Relaxed point defects in Ti5C3B2 (Cmmm)

Each is one defect in a periodic cell, named by the atoms that it adds and removes. Nearby atoms may have rearranged, and its site needn't be the most stable one. Unless it was free, the lattice is the bulk crystal's, which may come from another functional.

Cu in place of one Ti atom (B18C27CuTi44), relaxed in r2SCAN:
90
Lattice="0 0 -9.407 -9.1233 0 3.1357 7.6028 10.9832 0" pbc="T T T"
Ti -1.515 2.092 -7.856
B 0.001 5.963 -7.861
C -1.521 0.004 -7.84
B 1.536 5.025 -7.828
B 3.043 5.948 -7.846
Ti 3.042 8.905 -7.84
Ti 6.08 8.908 -7.837
Ti -3.039 0.002 -6.273
Ti 0.001 0.002 -6.272
C -6.094 2.176 -6.273
C -3.044 2.175 -6.269
C -0.001 2.187 -6.286
Ti -6.066 4.247 -6.27
Ti -3.027 4.248 -6.282
Ti -0.003 4.249 -6.285
Ti -1.51 6.728 -6.281
Ti 1.511 6.723 -6.279
Ti 4.561 6.725 -6.271
C -1.522 8.817 -6.27
C 1.52 8.805 -6.271
C 4.562 8.804 -6.27
Ti 1.523 10.98 -6.271
C -7.603 0.004 -4.704
C -1.518 0.004 -4.703
Ti -7.609 2.094 -4.721
Ti -4.555 2.073 -4.703
Ti -1.522 2.078 -4.704
B -4.558 5.019 -4.706
B -1.517 5.018 -4.703
B 1.517 5.014 -4.705
B -3.033 5.966 -4.702
B 0 5.956 -4.704
B 3.033 5.963 -4.706
Ti 0.001 8.909 -4.703
Ti 3.044 8.905 -4.703
Ti 6.08 8.908 -4.703
C 3.041 10.981 -4.704
Ti -6.085 0.002 -3.137
Ti -3.039 0.003 -3.133
Ti 0 0.003 -3.135
C -6.08 2.173 -3.134
C -3.043 2.174 -3.138
C 0.001 2.186 -3.121
Ti -6.098 4.245 -3.149
Ti -3.024 4.246 -3.123
Ti 0.001 4.249 -3.123
Ti -1.51 6.725 -3.128
Ti 1.511 6.724 -3.126
Ti 4.557 6.727 -3.141
C -1.523 8.806 -3.138
C 1.521 8.803 -3.137
C 4.564 8.807 -3.134
C -7.605 0.002 -1.568
C -4.562 -0.001 -1.567
C -1.52 0.005 -1.568
Ti -7.602 2.079 -1.568
Ti -4.568 2.073 -1.57
Ti -1.514 2.094 -1.55
B -4.565 5.019 -1.564
B -1.537 5.026 -1.579
B 1.536 5.026 -1.577
B -3.044 5.95 -1.561
B 3.044 5.955 -1.561
Ti 0 8.904 -1.568
Ti 3.04 8.906 -1.566
Ti 6.08 8.909 -1.57
B 0 5.961 -1.547
Ti -6.084 0.003 0.001
Ti 0 0.011 0
C -6.08 2.173 -0.002
C -3.03 2.176 0.001
C 0 2.196 0
Ti -6.096 4.247 0.01
Ti -3.056 4.248 -0.001
Cu -0.001 4.267 0
Ti -1.52 6.717 0.002
Ti 1.521 6.716 -0.001
Ti 4.567 6.727 0.006
C -1.519 8.802 0.001
C 1.518 8.799 0
C 4.561 8.808 -0.001
Ti 4.56 10.982 0
C -7.603 0.003 1.569
C -4.562 -0.001 1.568
Ti -7.608 2.093 1.584
Ti -4.562 2.069 1.567
B -4.562 5.024 1.568
B -1.536 5.03 1.578
B -3.044 5.957 1.56
Ti 0.002 8.907 1.569

Cu in place of one B atom (B17C27CuTi45), relaxed in r2SCAN:
90
Lattice="0 0 -9.407 -9.1233 0 3.1357 7.6028 10.9832 0" pbc="T T T"
Ti 0.001 0.007 -9.403
C -1.521 0.009 -7.838
Ti -1.531 2.09 -7.84
B 1.626 4.919 -7.835
B 3.079 5.921 -7.833
Cu 0 6.175 -7.839
Ti 3.05 8.928 -7.839
Ti 6.077 8.924 -7.836
Ti -6.084 0.004 -6.27
Ti -3.04 0.008 -6.271
Ti 0.003 0.004 -6.275
C -6.081 2.169 -6.272
C -3.043 2.168 -6.271
C 0.001 2.178 -6.266
Ti -6.064 4.243 -6.278
Ti -3.06 4.242 -6.264
Ti -0.001 4.231 -6.284
Ti 4.568 6.722 -6.267
C -1.529 8.824 -6.265
C 1.529 8.822 -6.265
C 4.561 8.808 -6.272
Ti -1.618 6.758 -6.231
Ti 1.619 6.758 -6.23
C -7.603 0.003 -4.702
C -4.561 0.003 -4.702
C -1.52 0.007 -4.705
Ti -7.592 2.088 -4.704
Ti -4.558 2.072 -4.702
Ti -1.522 2.078 -4.704
B -4.542 5.006 -4.694
B -1.518 5.015 -4.709
B 1.521 5.015 -4.709
B -3.045 5.939 -4.691
B 3.054 5.94 -4.697
B 0.001 5.968 -4.733
Ti 0 8.907 -4.706
Ti 3.045 8.921 -4.699
Ti 6.079 8.924 -4.708
Ti -6.085 0.001 -3.136
Ti -3.041 0.007 -3.136
Ti 0.001 0.007 -3.136
C -6.08 2.165 -3.134
C -3.041 2.173 -3.135
C 0.001 2.186 -3.136
Ti -6.061 4.239 -3.126
Ti -3.029 4.246 -3.133
Ti -0.001 4.263 -3.137
Ti -1.51 6.725 -3.136
Ti 1.509 6.724 -3.135
Ti 4.556 6.722 -3.139
C -1.524 8.805 -3.135
C 1.523 8.803 -3.136
C 4.564 8.808 -3.135
C -7.604 0.001 -1.569
C -4.561 0.003 -1.569
C -1.521 0.008 -1.568
Ti -7.601 2.076 -1.568
Ti -4.561 2.072 -1.569
Ti -1.523 2.08 -1.569
B -4.562 5.008 -1.568
B -1.521 5.015 -1.562
B 1.518 5.012 -1.562
B -3.054 5.939 -1.575
B 3.046 5.939 -1.58
Ti 0 8.907 -1.565
Ti 3.046 8.921 -1.571
Ti 6.073 8.93 -1.567
B -0.001 5.968 -1.539
Ti -6.084 0.003 -0.001
Ti -3.041 0.007 0
C -6.084 2.174 -0.001
C -3.043 2.166 -0.002
C 0.001 2.181 -0.005
Ti -6.093 4.245 -0.003
Ti -3.062 4.24 -0.01
Ti 0 4.232 0.013
Ti 4.562 6.712 0
Ti -1.619 6.758 -0.041
Ti 1.619 6.757 -0.04
C -1.529 8.824 -0.006
C 1.528 8.821 -0.007
C 4.562 8.807 0
C -7.604 0.007 1.568
C -4.562 0.004 1.568
Ti -7.601 2.083 1.567
Ti -4.565 2.074 1.566
B -1.626 4.918 1.565
B -4.581 5.006 1.559
B -3.079 5.921 1.562
Ti -0.001 8.905 1.568

Cu in place of one C atom (B18C26CuTi45), relaxed in r2SCAN:
90
Lattice="0 0 -9.407 -9.1233 0 3.1357 7.6028 10.9832 0" pbc="T T T"
B 1.526 5.058 -7.824
B 0.002 6.022 -7.81
B 3.044 5.976 -7.835
Ti 3.042 8.905 -7.837
Ti 6.064 8.881 -7.825
C 3.041 10.976 -7.839
C 6.076 10.97 -7.828
Ti -1.64 2.07 -7.694
C -6.122 2.182 -6.274
C 0 2.186 -6.276
Ti -6.106 4.257 -6.272
Ti -3.05 4.27 -6.268
Ti -0.002 4.256 -6.287
Ti -1.528 6.727 -6.255
Ti 1.532 6.737 -6.256
Ti 4.558 6.727 -6.269
C -1.523 8.809 -6.269
C 1.516 8.807 -6.27
C 4.557 8.805 -6.268
Ti -1.52 10.811 -6.273
Ti 1.513 10.976 -6.274
Ti 4.549 10.959 -6.262
C -3.066 2.166 -6.246
Ti -4.551 2.065 -4.706
Ti -1.523 2.066 -4.705
B -4.568 5.028 -4.703
B -1.524 5.022 -4.703
B 1.523 5.018 -4.703
B -3.046 5.969 -4.702
B 0.002 5.965 -4.702
B 3.045 5.958 -4.703
Ti 0.014 8.882 -4.689
Ti 3.045 8.905 -4.705
Ti 6.081 8.899 -4.706
C 0.007 10.969 -4.692
C 3.034 10.972 -4.704
C 6.081 10.97 -4.704
Ti -7.481 2.07 -4.56
C -3.06 2.163 -3.165
C -6.064 2.162 -3.106
C -0.001 2.185 -3.131
Ti -6.077 4.266 -3.133
Ti -3.047 4.267 -3.14
Ti 0.001 4.254 -3.122
Ti -1.527 6.737 -3.147
Ti 1.532 6.735 -3.149
Ti 4.562 6.725 -3.138
C -1.522 8.803 -3.136
C 1.522 8.806 -3.133
C 4.561 8.802 -3.141
Ti -1.522 10.969 -3.136
Ti 1.529 10.957 -3.123
Ti 4.554 10.956 -3.148
Ti -1.643 2.068 -1.712
Ti -7.6 2.065 -1.567
Ti -4.571 2.065 -1.566
B -4.555 5.025 -1.568
B -1.526 5.056 -1.583
B 1.527 5.054 -1.583
B -3.045 5.978 -1.572
B 0.002 6.014 -1.599
B 3.047 5.971 -1.573
Ti 0 8.894 -1.57
Ti 3.042 8.903 -1.567
Ti 6.066 8.876 -1.58
C 0.001 10.969 -1.568
C 3.049 10.971 -1.567
C 6.076 10.968 -1.579
C -6.058 2.164 -0.026
C -3.002 2.182 0.002
Cu -0.001 2.221 0
Ti -6.072 4.265 -0.003
Ti -3.015 4.258 0.001
Ti 0.001 4.461 0.001
Ti -1.535 6.747 -0.002
Ti 1.539 6.746 -0.002
Ti 4.552 6.727 0.001
C -1.521 8.807 -0.003
C 1.526 8.811 -0.004
C 4.566 8.803 0.002
Ti -1.518 10.967 0
Ti 1.532 10.957 -0.009
Ti 4.568 10.975 0.002
Ti -7.484 2.068 1.423
Ti -4.561 2.075 1.567
B -4.561 5.02 1.568
B -1.527 5.062 1.583
B -3.048 5.983 1.571
Ti 0.014 8.871 1.557
C 0.005 10.969 1.557
